Relaxed crystal structures

Zn4Se3S (R3m), relaxed in HSE06:
{"group": "R3m", "cell": {"a": 3.982, "c": 39.049}, "sites": [["Zn", "3a", 0, 0, 0], ["Zn", "3a", 0, 0, 0.2483], ["Zn", "3a", 0, 0, 0.4967], ["Zn", "3a", 0, 0, 0.7449], ["Se", "3a", 0, 0, 0.3114], ["Se", "3a", 0, 0, 0.5598], ["Se", "3a", 0, 0, 0.8082], ["S", "3a", 0, 0, 0.0602]]}

HgZn3Se4 (Pmn21), relaxed in HSE06:
{"group": "Pmn2_1", "cell": {"a": 8.214, "b": 7.11, "c": 6.743}, "sites": [["Hg", "2a", 0, 0.1648, 0], ["Zn", "2a", 0, 0.8272, 0.4968], ["Zn", "4b", 0.2494, 0.3353, 0.4952], ["Se", "2a", 0, 0.1616, 0.3945], ["Se", "2a", 0, 0.813, 0.8636], ["Se", "4b", 0.2376, 0.6587, 0.3623]]}

Zn5TeSe4 (I-4m2), relaxed in HSE06:
{"group": "I-4m2", "cell": {"a": 4.103, "c": 28.882}, "sites": [["Zn", "2a", 0, 0, 0], ["Zn", "4e", 0, 0, 0.1939], ["Zn", "4e", 0, 0, 0.4032], ["Te", "2c", 0, 0.5, 0.25], ["Se", "4f", 0, 0.5, 0.0484], ["Se", "4f", 0, 0.5, 0.6453]]}

Zn5TeSe4 (I-4), relaxed in HSE06:
{"group": "I-4", "cell": {"a": 9.152, "c": 5.791}, "sites": [["Te", "2a", 0, 0, 0], ["Se", "8g", 0.1965, 0.4007, 0.0005], ["Zn", "8g", 0.1049, 0.2081, 0.2647], ["Zn", "2d", 0, 0.5, 0.75]]}

HgZn3Se4 (I-42m), relaxed in HSE06:
{"group": "I-42m", "cell": {"a": 5.816, "c": 11.604}, "sites": [["Hg", "2a", 0, 0, 0], ["Zn", "2b", 0, 0, 0.5], ["Zn", "4d", 0, 0.5, 0.25], ["Se", "8i", 0.2361, 0.2361, 0.369]]}
